Relaxed point defects in CaSnTi2O6 (Pmn21)

Each is one defect in a periodic cell, named by the atoms that it adds and removes. Nearby atoms may have rearranged, and its site needn't be the most stable one. Unless it was free, the lattice is the bulk crystal's, which may come from another functional.

One O vacancy (Ca8O47Sn8Ti16, charge +2), loosely relaxed in r2SCAN:
79
Lattice="-7.6562 5.5688 -5.6062 -7.6562 5.5688 5.6062 7.6562 5.5688 -5.6062" pbc="T T T"
O -0.011 9.728 -8.723
Ti 1.902 9.511 -8.47
Ti -1.877 9.772 -8.25
Ca -3.844 12.4 -8.219
O -1.829 11.332 -7.245
O -1.716 8.48 -6.921
O 1.707 8.758 -6.794
O -5.999 14.098 -6.813
O -3.824 6.92 -5.877
O 3.825 6.959 -5.903
O -3.814 12.553 -5.883
O -7.654 6.874 -5.59
O 0.015 6.969 -5.631
O -7.678 12.487 -5.567
Ti -1.951 7 -5.459
Ti -5.71 12.453 -5.487
Ca -7.729 15.496 -5.469
Ti -5.713 6.926 -5.379
Ti 1.962 6.996 -5.408
Ti 5.689 6.99 -5.419
Ca -7.703 9.879 -5.424
Ti -1.959 12.511 -5.412
Ca -0.043 9.783 -5.349
Sn -3.881 9.648 -5.145
O -5.66 5.353 -4.396
O 5.613 5.392 -4.42
O -2.03 5.463 -4.372
O 2.01 5.453 -4.392
O -5.65 10.958 -4.414
O -2.041 11.016 -4.349
O -2.142 8.249 -4.109
O -9.75 8.117 -3.973
O -5.408 8.164 -4.034
O 2.185 8.215 -4.042
O -5.39 13.661 -3.944
O 0 4.181 -3.085
O -7.635 9.648 -3.109
O 0.002 9.713 -3.033
O 3.802 4.327 -2.828
O -3.837 9.845 -2.803
O -3.884 4.429 -2.71
Ca -3.619 6.925 -2.667
Ti -9.548 9.736 -2.664
O -11.459 9.82 -2.726
Ti -1.881 4.178 -2.612
Ti 1.865 4.187 -2.587
Ti -5.787 9.72 -2.582
Ti 1.889 9.748 -2.59
Ti -1.874 9.756 -2.624
Ca -3.776 12.289 -2.622
Ca -11.457 12.393 -2.577
Sn -7.713 12.551 -2.356
Sn -7.758 7.107 -2.308
Sn -0.008 7.052 -2.335
O -9.384 11.252 -1.56
O -5.895 11.294 -1.594
O -1.765 11.254 -1.55
O -1.743 5.694 -1.549
O 1.791 5.773 -1.548
O -1.666 2.917 -1.261
O -1.771 8.426 -1.315
O -9.19 8.469 -1.258
O 1.639 2.986 -1.21
O -6.025 8.507 -1.175
O -3.948 6.786 -0.36
O -7.585 6.66 -0.08
Ti -1.98 6.937 0.179
Ca -7.661 10.016 0.19
Ti -5.722 7.061 0.306
Sn -3.942 4.201 0.36
Sn -11.37 9.748 0.386
Sn -3.802 9.774 0.466
O -5.62 5.383 1.194
O -2.028 5.41 1.258
O -9.858 8.248 1.524
O -2.251 8.181 1.506
O -5.476 8.176 1.677
Sn -7.648 7.029 3.299
O -5.855 5.749 4.014

One Ti vacancy (Ca8O48Sn8Ti15, charge -4), loosely relaxed in r2SCAN:
79
Lattice="-7.6562 5.5688 -5.6062 -7.6562 5.5688 5.6062 7.6562 5.5688 -5.6062" pbc="T T T"
O -0.009 9.729 -8.675
O -3.843 9.817 -8.394
Ca -3.803 12.299 -8.265
Ti -1.866 9.778 -8.176
O -1.865 11.238 -7.11
O -1.685 8.472 -6.878
O 1.681 8.658 -6.805
O -3.808 6.858 -5.953
O 3.831 7.001 -5.97
O -3.834 12.667 -5.997
O -7.637 12.445 -5.575
Ti -5.691 6.794 -5.505
Ti 1.931 6.946 -5.455
Ca -0.034 9.84 -5.467
Ti -1.927 6.96 -5.423
Ti 5.664 6.961 -5.423
O 0.005 7.106 -5.408
Ca -7.581 10.019 -5.409
Ti -1.9 12.46 -5.436
Ti -5.641 12.599 -5.447
Ca -7.762 15.441 -5.378
Sn -4.054 9.565 -4.9
O -5.736 5.252 -4.518
O -1.929 5.37 -4.442
O 5.561 5.426 -4.373
O -5.553 11.08 -4.437
O 2.066 5.435 -4.35
O -2.182 10.972 -4.339
O -5.455 7.91 -4.039
O -2.178 8.092 -4.006
O 2.33 8.209 -3.994
O -5.402 13.736 -3.984
O 0.023 4.129 -3.161
O -7.798 9.591 -3.221
O -0.002 9.687 -3.176
O -3.792 4.42 -2.869
O -11.466 9.951 -2.759
O -3.752 9.665 -2.741
Ti 1.871 9.775 -2.697
Ca -11.415 12.374 -2.653
Ti -5.776 4.246 -2.637
Ti -1.859 4.204 -2.639
Ti 1.862 4.176 -2.593
Sn -7.281 7.543 -2.614
Ti -9.52 9.708 -2.595
Ti -1.91 9.769 -2.625
Ca -4.114 11.993 -2.613
Ca -3.784 6.95 -2.549
Sn -7.575 12.487 -2.408
Sn 0.01 7.155 -2.332
O -5.773 5.813 -1.665
O -1.764 5.746 -1.596
O 1.794 5.723 -1.586
O -1.815 11.28 -1.566
O -9.247 11.282 -1.549
O -6.024 11.452 -1.394
O -1.564 3.004 -1.226
O 1.569 2.974 -1.202
O -9.25 8.528 -1.195
O -1.582 8.512 -1.24
O 1.57 8.585 -1.246
O -6.196 8.406 -0.989
O -3.815 7.012 -0.261
O -0.026 1.219 -0.005
Ca -7.571 10.002 0.046
O -7.704 6.668 0.241
Ti -5.772 6.988 0.158
Ti -1.949 6.961 0.189
Sn -3.901 4.071 0.464
Sn -11.364 9.568 0.48
Sn -3.877 9.606 0.485
O -5.627 5.295 1.148
O -2.036 5.477 1.254
O -9.873 8.184 1.548
O -2.17 8.238 1.526
O -2.297 2.57 1.583
O -5.414 8.102 1.643
Sn -7.711 7.109 3.277
O -5.858 5.793 3.904

One Ti vacancy (Ca8O48Sn8Ti15, charge -3, atomic moments summing to 0.8 μB), loosely relaxed in r2SCAN:
79
Lattice="-7.6562 5.5688 -5.6062 -7.6562 5.5688 5.6062 7.6562 5.5688 -5.6062" pbc="T T T"
O -0.003 9.71 -8.669
O -3.851 9.838 -8.38
Ca -3.798 12.309 -8.305
Ti -1.868 9.787 -8.187
O -1.852 11.256 -7.137
O -1.732 8.494 -6.874
O 1.703 8.662 -6.799
O -3.812 6.904 -5.955
O -3.84 12.69 -6.043
O 3.832 7.001 -5.943
O -7.623 12.439 -5.569
Ti -5.696 6.779 -5.538
Ti 1.927 6.946 -5.463
Ca -0.048 9.822 -5.478
Ti -1.909 12.463 -5.471
Ti -5.627 12.593 -5.481
Ti -1.931 6.954 -5.438
Ti 5.679 6.961 -5.422
O -0.015 7.143 -5.419
Ca -7.588 10.002 -5.404
Ca -7.742 15.418 -5.361
Sn -4.045 9.498 -4.706
O -5.718 5.273 -4.514
O -5.472 11.024 -4.497
O -1.936 5.394 -4.424
O 2.045 5.43 -4.362
O 5.574 5.417 -4.391
O -2.3 10.906 -4.42
O -5.417 7.96 -4.049
O -2.276 8.144 -4.041
O 2.315 8.211 -3.984
O -5.401 13.717 -4.01
O 0.019 4.101 -3.164
O -7.78 9.622 -3.195
O -0.024 9.718 -3.177
O -3.792 4.4 -2.858
O -11.467 9.945 -2.762
O -3.763 9.701 -2.657
Ti 1.867 9.771 -2.709
Ca -11.396 12.382 -2.651
Ti -5.779 4.241 -2.625
Ti -1.856 4.192 -2.636
Ti 1.87 4.182 -2.6
Sn -7.228 7.576 -2.628
Ti -9.519 9.704 -2.596
Ti -1.889 9.771 -2.587
Ca -4.085 12.05 -2.604
Ca -3.763 6.867 -2.539
Sn -7.588 12.472 -2.421
Sn 0.023 7.128 -2.324
O -5.787 5.818 -1.674
O -1.747 5.735 -1.59
O 1.772 5.744 -1.61
O -1.814 11.31 -1.592
O -9.263 11.287 -1.539
O -6.026 11.469 -1.403
O 1.559 8.593 -1.251
O -1.564 2.992 -1.231
O 1.606 3.006 -1.184
O -9.246 8.524 -1.191
O -1.587 8.52 -1.227
O -6.202 8.402 -0.971
O -3.816 6.991 -0.256
O -0.012 1.227 -0.011
Ca -7.577 9.992 0.053
Ti -5.774 6.975 0.177
Ti -1.951 6.952 0.203
O -7.73 6.66 0.283
Sn -3.897 4.062 0.469
Sn -11.373 9.557 0.483
Sn -3.885 9.601 0.471
O -5.639 5.285 1.14
O -2.023 5.47 1.26
O -9.89 8.151 1.547
O -2.178 8.234 1.53
O -2.271 2.576 1.584
O -5.41 8.091 1.651
Sn -7.702 7.131 3.251
O -5.835 5.805 3.907

One Sn vacancy (Ca8O48Sn7Ti16, charge -2), loosely relaxed in r2SCAN:
79
Lattice="-7.6562 5.5688 -5.6062 -7.6562 5.5688 5.6062 7.6562 5.5688 -5.6062" pbc="T T T"
O 0 9.68 -8.741
O -3.809 9.889 -8.404
Ti -1.834 9.83 -8.196
Ca -3.786 12.361 -8.227
O -1.764 11.28 -7.116
O -1.599 8.522 -6.858
O 1.602 8.522 -6.858
O -3.838 6.97 -5.922
O 3.841 6.968 -5.922
O -3.843 12.559 -5.938
O 0.002 6.804 -5.624
O -7.655 6.863 -5.579
Ca 0.004 10.009 -5.496
Ti -1.959 6.938 -5.444
Ti 1.96 6.942 -5.444
Ti -5.706 6.958 -5.394
Ti 5.706 6.963 -5.395
Ca -7.657 9.919 -5.394
Ti -5.685 12.518 -5.428
Ca -7.658 15.51 -5.417
Sn -3.804 9.676 -5.124
O -5.645 5.433 -4.361
O -2.023 5.379 -4.428
O 2.03 5.382 -4.429
O 5.645 5.433 -4.362
O -5.612 10.96 -4.425
O -2.063 10.989 -4.394
O -2.205 8.155 -4.057
O 2.207 8.158 -4.057
O -5.449 13.737 -4.056
O -5.464 8.179 -4.025
O 0.001 9.74 -3.175
O 0.002 4.134 -3.126
O -7.656 9.716 -3.08
O -3.843 4.322 -2.797
O -3.817 9.832 -2.803
Ti -1.883 4.178 -2.627
Ti 1.882 4.177 -2.627
Ti -5.82 4.263 -2.592
Ca -3.872 6.793 -2.619
Ti -9.502 9.674 -2.587
Ti -5.81 9.676 -2.59
Ti -1.86 9.761 -2.636
Ti 1.861 9.762 -2.634
Ca -11.468 12.319 -2.64
Ca -3.839 12.318 -2.64
Sn 0.003 7.06 -2.331
Sn -7.654 12.637 -2.339
O -1.802 5.736 -1.636
O 1.808 5.739 -1.637
O -9.461 11.296 -1.628
O -5.847 11.295 -1.628
O -1.771 11.289 -1.587
O -5.888 5.708 -1.509
O -1.58 8.531 -1.261
O 1.582 8.534 -1.26
O -1.619 2.97 -1.23
O 1.622 2.974 -1.228
O -5.932 8.576 -1.153
O -9.375 8.579 -1.149
O -3.811 6.986 -0.33
O 0.002 6.807 -0.029
Ti -9.542 6.971 0.116
Ti -5.768 6.977 0.119
Ti -1.97 6.952 0.177
Ca -7.653 9.878 0.168
O -7.655 6.953 0.257
Sn -3.849 4.118 0.482
Sn -11.462 9.586 0.485
Sn -3.841 9.598 0.487
O -5.587 5.421 1.212
O -2.043 5.395 1.184
O -2.2 8.17 1.549
O -2.187 2.61 1.584
O -9.921 8.175 1.567
O -5.393 8.178 1.567
O -3.837 4.264 2.804
Sn -7.655 7.08 3.287
O -5.879 5.723 4.02

One interstitial O atom (Ca8O49Sn8Ti16, charge -2), loosely relaxed in r2SCAN:
81
Lattice="-7.6562 5.5688 -5.6062 -7.6562 5.5688 5.6062 7.6562 5.5688 -5.6062" pbc="T T T"
O 0.009 9.847 -8.605
O -3.816 9.753 -8.368
Ca -3.802 12.323 -8.299
Ti -1.863 9.784 -8.178
O -1.867 11.33 -7.165
O -6.006 8.55 -6.769
O -1.612 8.535 -6.84
O 1.624 8.531 -6.842
O -3.826 12.627 -5.929
O -3.814 7.115 -5.821
O 3.825 7.105 -5.815
O 0.003 6.786 -5.624
Ti -6.006 6.9 -5.452
Ti -5.653 12.475 -5.453
Ti -1.988 6.942 -5.42
Ti 1.997 6.934 -5.422
Ca -7.651 9.916 -5.365
Ti -1.941 12.485 -5.415
Ca 0.02 9.805 -5.344
Ca -7.65 14.958 -5.257
Sn -3.91 9.431 -5.151
O -7.642 7.734 -4.759
O -5.629 11.01 -4.375
O -2.03 11.003 -4.374
O -2.087 5.442 -4.338
O 2.091 5.43 -4.344
O -5.572 5.502 -4.304
O 5.605 5.493 -4.309
O -2.097 8.262 -4.059
O 2.104 8.258 -4.064
O -5.571 13.826 -4.126
O -5.343 8.227 -3.943
O 0.008 4.202 -3.09
O -7.648 9.85 -3
O 0.01 9.988 -3.019
O -3.822 4.172 -2.766
Ca -3.834 6.732 -2.703
O -11.461 9.825 -2.744
O -3.833 9.863 -2.744
Ti -1.837 4.107 -2.585
Ti 1.858 4.116 -2.586
Ti -5.78 4.212 -2.573
Ti -9.534 9.713 -2.591
Ti -5.76 9.709 -2.595
Ti -1.952 9.788 -2.601
Ca -11.413 12.444 -2.557
Ca -3.88 12.431 -2.549
Sn -7.647 7.064 -2.385
Sn 0.005 7.015 -2.333
Sn -7.642 12.519 -2.283
O -2.018 11.422 -1.679
O -1.789 5.724 -1.59
O 1.809 5.73 -1.594
O -5.768 5.753 -1.555
O -9.506 11.335 -1.569
O -5.798 11.343 -1.574
O -1.621 8.547 -1.282
O 1.638 8.544 -1.281
O -1.629 2.976 -1.163
O -9.236 8.567 -1.182
O -6.055 8.577 -1.176
O -3.812 7.063 -0.336
O 0.005 6.901 -0.046
O -7.644 6.79 0.062
Ti -1.625 1.327 0.156
Ti -5.692 6.915 0.191
Ti -1.991 6.904 0.153
Ca -7.651 9.881 0.214
Sn -3.725 3.853 0.452
Sn -11.491 9.642 0.505
Sn -3.8 9.641 0.5
O -5.597 5.43 1.227
O -2.023 5.445 1.239
O -2.079 8.255 1.481
O -9.825 8.213 1.556
O -5.452 8.206 1.56
O -2.288 2.653 1.655
Ti -5.686 4.213 3.004
Sn -7.639 6.629 3.06
O -5.609 5.85 3.918
O -7.64 5.931 5.137

One interstitial O atom (Ca8O49Sn8Ti16, charge -1, atomic moments summing to 0.9 μB), loosely relaxed in r2SCAN:
81
Lattice="-7.6562 5.5688 -5.6062 -7.6562 5.5688 5.6062 7.6562 5.5688 -5.6062" pbc="T T T"
O 0.009 9.77 -8.686
O -3.825 9.783 -8.351
Ca -3.821 12.317 -8.296
Ti -1.848 9.763 -8.221
Ti 1.863 9.763 -8.221
O -1.751 11.391 -7.284
O -1.63 8.557 -6.847
O 1.651 8.557 -6.847
O -6.078 8.543 -6.73
O -3.808 12.566 -5.947
O -3.813 7.1 -5.823
O 3.83 7.1 -5.823
O 0.009 6.846 -5.61
Ti -5.979 6.911 -5.395
Ti -1.985 6.943 -5.407
Ti 2.001 6.943 -5.407
Ti -5.657 12.475 -5.446
Ti -1.96 12.487 -5.4
Ca -7.646 15.043 -5.35
Ca 0.009 9.785 -5.321
Ca -7.647 9.857 -5.331
Sn -3.882 9.434 -5.172
O -5.563 5.429 -4.374
O 5.581 5.427 -4.374
O -7.649 7.558 -4.418
O -5.64 11.009 -4.363
O -2.002 10.973 -4.416
O -2.064 5.444 -4.327
O 2.084 5.444 -4.327
O -2.116 8.261 -4.055
O 2.138 8.261 -4.057
O -5.496 13.809 -4.112
O -5.322 8.225 -3.979
O 0.009 4.197 -3.101
O -7.646 9.875 -3.019
O 0.01 9.962 -2.975
O -11.445 9.882 -2.767
O -3.847 9.877 -2.765
O -3.813 4.215 -2.746
Ca -3.817 6.75 -2.69
Ti -1.83 4.108 -2.56
Ti 1.846 4.107 -2.562
Ti -9.536 9.748 -2.627
Ti -5.756 9.748 -2.628
Ti -1.95 9.787 -2.599
Ca -11.407 12.426 -2.545
Ca -3.889 12.428 -2.544
Sn 0.01 6.999 -2.327
Sn -7.646 12.534 -2.286
Sn -7.648 7.134 -2.224
O -5.885 5.823 -1.677
O -2.019 11.406 -1.69
O -1.754 5.718 -1.573
O 1.774 5.718 -1.572
O -9.471 11.32 -1.545
O -5.821 11.319 -1.545
O -9.163 8.518 -1.259
O -6.128 8.518 -1.26
O -1.669 8.544 -1.267
O 1.69 8.544 -1.269
O -1.559 2.973 -1.124
O 0.008 0.524 -0.489
O -3.83 6.998 -0.34
O -7.646 6.793 0.01
O 0.01 6.947 -0.024
Ti -1.663 1.341 0.213
Ti -5.679 6.919 0.206
Ti -1.982 6.906 0.16
Ca -7.647 9.934 0.196
Sn -3.755 3.866 0.435
Sn -11.49 9.653 0.502
Sn -3.803 9.653 0.5
O -5.635 5.404 1.189
O -1.993 5.44 1.244
O -2.14 8.238 1.495
O -2.319 2.657 1.629
O -9.833 8.19 1.569
O -5.46 8.191 1.569
Ti -5.687 4.22 3.006
Sn -7.649 6.664 3.066
O -5.619 5.836 3.918

One interstitial Ca atom (Ca9O48Sn8Ti16, charge +2), loosely relaxed in r2SCAN:
81
Lattice="-7.6562 5.5688 -5.6062 -7.6562 5.5688 5.6062 7.6562 5.5688 -5.6062" pbc="T T T"
O 0.015 9.829 -8.638
O -3.87 9.817 -8.325
Ca -3.806 12.366 -8.252
Ti -1.903 9.72 -8.205
Ti 1.919 9.718 -8.21
O -1.824 11.308 -7.212
O -1.618 8.502 -6.856
O 1.658 8.488 -6.866
O -5.896 14.145 -6.893
O -3.736 6.995 -5.971
O 3.766 6.976 -5.953
O -3.787 12.587 -5.922
Ti -5.515 6.721 -5.574
Ti 5.552 6.718 -5.563
O -7.65 12.767 -5.589
O 0.01 6.907 -5.549
Ti -5.622 12.65 -5.469
Ti -1.903 6.981 -5.392
Ti 1.921 6.977 -5.395
Ca 0.016 9.792 -5.376
Ti -1.936 12.472 -5.391
Ca -7.642 15.236 -5.344
Sn -3.987 9.632 -5.162
Ca -7.634 8.266 -4.683
O 5.528 5.342 -4.4
O -5.474 5.364 -4.388
O -2.054 10.941 -4.407
O -5.623 11.084 -4.441
O -2.028 5.441 -4.349
O 2.044 5.441 -4.347
O -5.454 8.095 -4.117
O -2.139 8.208 -4.033
O 2.161 8.215 -4.044
O -5.448 13.818 -4.047
O -7.642 9.83 -3.168
O 0.013 4.17 -3.089
O 0.017 9.809 -3.021
O -11.383 9.79 -2.836
O -3.897 9.817 -2.837
O -3.758 4.218 -2.718
Ca -3.832 6.783 -2.654
Ti -1.929 9.78 -2.68
Ca -11.335 12.329 -2.699
Ca -3.964 12.357 -2.681
Ti 1.851 4.163 -2.552
Ti -5.796 9.717 -2.551
Ti -1.831 4.159 -2.548
Ti -9.487 9.712 -2.547
Sn 0.004 7.214 -2.443
Sn -7.648 12.57 -2.374
Sn -7.641 6.796 -2.203
O -1.979 11.395 -1.717
O -5.803 5.729 -1.596
O -1.697 5.775 -1.575
O 1.716 5.776 -1.572
O -9.361 11.265 -1.553
O -5.927 11.266 -1.552
O -1.731 8.588 -1.281
O -9.207 8.512 -1.207
O -6.072 8.515 -1.211
O -1.452 3.003 -1.116
O 1.488 3.006 -1.113
O -3.846 7.028 -0.326
O 0.017 0.839 -0.164
Ca 0.005 5.021 -0.131
O -7.64 6.696 -0.027
Ti -2.014 7.088 0.141
Ti -5.688 6.911 0.216
Ca -7.647 9.922 0.217
Sn -3.65 4.058 0.449
Sn -11.32 9.618 0.483
Sn -3.968 9.627 0.484
O -5.548 5.386 1.21
O -2.019 5.519 1.168
O -2.159 2.514 1.486
O -9.796 8.167 1.577
O -5.479 8.175 1.579
O -2.192 8.242 1.571
Ti -5.708 4.201 2.925
Sn -7.645 6.977 3.259
O -5.641 5.808 3.902

One interstitial Ti atom (Ca8O48Sn8Ti17, charge +4), loosely relaxed in r2SCAN:
81
Lattice="-7.6562 5.5688 -5.6062 -7.6562 5.5688 5.6062 7.6562 5.5688 -5.6062" pbc="T T T"
O -1.642 11.001 -9.953
O 0.001 9.5 -8.783
Ti 1.974 9.58 -8.237
Ti -1.933 9.71 -8.195
Ca -3.847 12.474 -8.205
O -1.554 11.229 -7.223
O -1.776 8.449 -6.881
O -5.891 8.456 -6.86
O -5.856 14.034 -6.918
O 1.826 8.488 -6.806
O -3.813 12.411 -5.893
O -3.835 6.814 -5.815
O 3.87 6.768 -5.751
O 0.009 6.902 -5.649
Ti -5.664 7.069 -5.511
Ca -0.023 9.918 -5.542
Ti 1.947 6.943 -5.39
Ti -1.934 6.95 -5.399
Ca -7.677 9.772 -5.38
Ti -5.696 12.469 -5.427
Ti -1.989 12.531 -5.387
Sn -3.78 9.678 -5.16
O -7.633 7.166 -5.147
O -5.929 5.354 -4.513
O -1.962 5.393 -4.363
O 1.938 5.358 -4.387
O -5.751 10.916 -4.408
O -1.907 11.001 -4.392
O -2.238 8.224 -4.096
O 2.257 8.198 -4.064
O -5.4 13.708 -4.053
O -5.352 8.183 -4.044
Ti -7.524 5.843 -3.615
O -0.001 9.664 -3.108
O 0.004 4.079 -3.034
O -7.663 9.692 -2.958
O 3.86 4.447 -2.863
O -3.844 4.415 -2.82
O -3.78 10.019 -2.841
Ti -9.672 9.891 -2.694
Ti -5.671 9.886 -2.668
Ti -1.865 4.143 -2.611
Ti 1.866 4.185 -2.628
Ca -3.816 6.87 -2.636
Ti -1.849 9.722 -2.638
Ti 1.839 9.734 -2.634
Ca -3.733 12.438 -2.497
Ca -11.497 12.489 -2.539
Sn -0.019 6.924 -2.378
Sn -7.695 12.542 -2.386
Sn -7.7 7.755 -1.999
O -6.203 5.672 -1.907
O 1.73 5.68 -1.561
O -9.476 11.341 -1.592
O -5.805 11.351 -1.601
O -1.699 5.631 -1.533
O -1.591 11.221 -1.512
O -1.811 8.393 -1.36
O -1.758 2.826 -1.261
O -9.461 8.587 -1.249
O -5.903 8.58 -1.246
O -3.875 6.821 -0.323
O 0.001 7.015 -0.02
Ca -0.057 9.392 -0.02
O -7.661 7.2 0.052
Ti -1.951 1.487 0.188
Ti -1.991 6.912 0.162
Ti -5.686 7.019 0.222
Ca -7.68 9.972 0.292
Sn -3.937 4.135 0.421
Sn -11.442 9.674 0.433
Sn -3.853 9.714 0.457
O -5.773 5.398 1.091
O -1.921 5.39 1.229
O -2.241 8.174 1.491
O -2.278 2.661 1.583
O -9.951 8.197 1.567
O -5.346 8.176 1.589
O -3.892 4.482 2.753
Sn -7.674 6.852 3.049
O -6.025 5.733 4.006

One interstitial Ti atom (Ca8O48Sn8Ti17, charge +3, atomic moments summing to 0.9 μB), loosely relaxed in r2SCAN:
81
Lattice="-7.6562 5.5688 -5.6062 -7.6562 5.5688 5.6062 7.6562 5.5688 -5.6062" pbc="T T T"
O -1.661 10.942 -9.994
O 0.001 9.472 -8.787
Ti 1.945 9.616 -8.248
Ti -1.925 9.706 -8.218
Ca -3.862 12.464 -8.211
O -1.54 11.245 -7.26
O -5.85 8.448 -6.871
O -1.763 8.462 -6.875
O -5.847 14.036 -6.916
O 1.803 8.498 -6.812
O -3.804 12.405 -5.907
O -3.825 6.805 -5.787
O 3.855 6.765 -5.74
O 0.006 6.884 -5.652
Ti -5.698 7.04 -5.461
Ca -0.019 9.911 -5.546
Ti 1.952 6.95 -5.401
Ti -1.95 6.953 -5.404
Ca -7.67 9.769 -5.395
Ti -5.688 12.473 -5.431
Ti -1.982 12.531 -5.401
O -7.637 7.194 -5.172
Sn -3.795 9.655 -5.163
O -5.925 5.321 -4.5
O -1.952 5.384 -4.361
O 1.935 5.355 -4.39
O -5.755 10.91 -4.42
O -1.88 11 -4.411
O -2.239 8.225 -4.086
O 2.254 8.204 -4.061
O -5.324 8.209 -4.029
O -5.382 13.683 -4.05
Ti -7.557 5.847 -3.61
O 0.001 9.657 -3.104
O 0.003 4.059 -3.023
O -7.657 9.706 -2.964
O 3.863 4.442 -2.866
O -3.849 4.409 -2.824
O -3.769 10.058 -2.85
Ti -9.671 9.899 -2.696
Ti -5.662 9.902 -2.678
Ti -1.874 4.139 -2.615
Ti 1.868 4.166 -2.623
Ca -3.807 6.866 -2.632
Ti -1.85 9.727 -2.643
Ti 1.838 9.735 -2.635
Ca -11.527 12.51 -2.503
Ca -3.733 12.48 -2.476
Sn -0.017 6.909 -2.374
Sn -7.693 12.56 -2.375
Sn -7.684 7.773 -2.006
O -6.179 5.686 -1.851
O 1.726 5.678 -1.564
O -9.489 11.353 -1.602
O -5.798 11.365 -1.609
O -1.696 5.634 -1.538
O -1.584 11.224 -1.517
O -1.823 8.404 -1.356
O -1.794 2.825 -1.27
O -9.448 8.605 -1.247
O -5.89 8.599 -1.247
O -3.872 6.808 -0.324
O 0.001 7.02 -0.022
Ca -0.056 9.386 -0.025
O -7.655 7.214 0.051
Ti -1.933 1.474 0.215
Ti -1.99 6.907 0.165
Ti -5.684 7.007 0.211
Ca -7.677 9.969 0.3
Sn -3.934 4.125 0.42
Sn -11.446 9.687 0.445
Sn -3.861 9.733 0.452
O -5.781 5.396 1.099
O -1.908 5.367 1.211
O -2.254 8.14 1.509
O -2.295 2.653 1.603
O -9.946 8.189 1.56
O -5.352 8.173 1.578
O -3.895 4.501 2.748
Sn -7.675 6.863 3.056
O -6.038 5.722 4.022

One interstitial Sn atom (Ca8O48Sn9Ti16, charge +4), loosely relaxed in r2SCAN:
81
Lattice="-7.6562 5.5688 -5.6062 -7.6562 5.5688 5.6062 7.6562 5.5688 -5.6062" pbc="T T T"
O 0.004 9.761 -8.67
Ca -3.857 12.48 -8.18
Ti -1.941 9.766 -8.142
O -1.743 11.315 -7.168
O -5.788 8.499 -6.902
O -1.725 8.51 -6.851
O 1.732 8.511 -6.843
O -3.76 6.856 -5.912
O 3.762 6.852 -5.904
O -3.839 12.452 -5.85
O 0 6.936 -5.629
Ti -5.55 7.068 -5.614
Ti 5.554 7.061 -5.609
Ti 1.91 6.95 -5.386
Ti -1.911 6.952 -5.387
Ca -7.659 9.701 -5.415
Ca -0.003 9.923 -5.438
Ti -5.705 12.434 -5.428
Ti -2.021 12.505 -5.352
Ca -7.663 14.814 -5.434
Sn -3.755 9.653 -5.15
O -5.907 5.399 -4.539
O 5.918 5.4 -4.533
O -1.947 5.402 -4.381
O 1.944 5.39 -4.392
O -5.746 10.909 -4.364
O -2.003 10.957 -4.378
O -5.416 8.106 -4.076
O -2.221 8.211 -4.071
O 2.224 8.205 -4.067
O -5.49 13.746 -4.101
Sn -7.649 6.159 -3.831
O 0 9.743 -3.064
O 0 4.097 -3.025
O -7.655 9.482 -3.025
O -3.872 4.442 -2.892
O 3.874 4.447 -2.897
O -11.472 9.883 -2.795
O -3.84 9.889 -2.8
Ti -1.891 4.189 -2.663
Ti 1.889 4.194 -2.665
Ti -9.587 9.831 -2.671
Ti -5.727 9.834 -2.672
Ca -3.796 6.907 -2.577
Ti -1.862 9.738 -2.605
Ti 1.86 9.739 -2.603
Ca -11.448 12.41 -2.631
Ca -3.86 12.414 -2.626
Ti -5.714 4.193 -2.531
Sn -0.002 6.93 -2.375
Sn -7.659 12.617 -2.366
Sn -7.654 7.621 -1.822
O -5.908 5.746 -1.563
O -1.761 5.69 -1.57
O 1.768 5.697 -1.577
O -9.377 11.298 -1.609
O -5.929 11.302 -1.613
O -1.764 11.33 -1.629
O -1.868 2.922 -1.298
O -1.75 8.449 -1.3
O 1.749 8.458 -1.291
O -9.341 8.549 -1.177
O -5.968 8.552 -1.178
O -3.817 6.883 -0.246
O 0.002 1.637 -0.003
O 0 6.921 -0.033
O -7.654 6.975 0.139
Ti -1.955 6.864 0.177
Ti -5.636 6.933 0.255
Ca -7.663 10.015 0.268
Sn -3.9 4.077 0.458
Sn -11.536 9.62 0.457
Sn -3.79 9.618 0.455
O -5.649 5.383 1.225
O -1.911 5.345 1.251
O -2.234 2.539 1.531
O -2.16 8.178 1.501
O -9.964 8.186 1.586
O -5.341 8.185 1.585
Sn -7.656 6.902 3.157
O -5.886 5.766 3.973
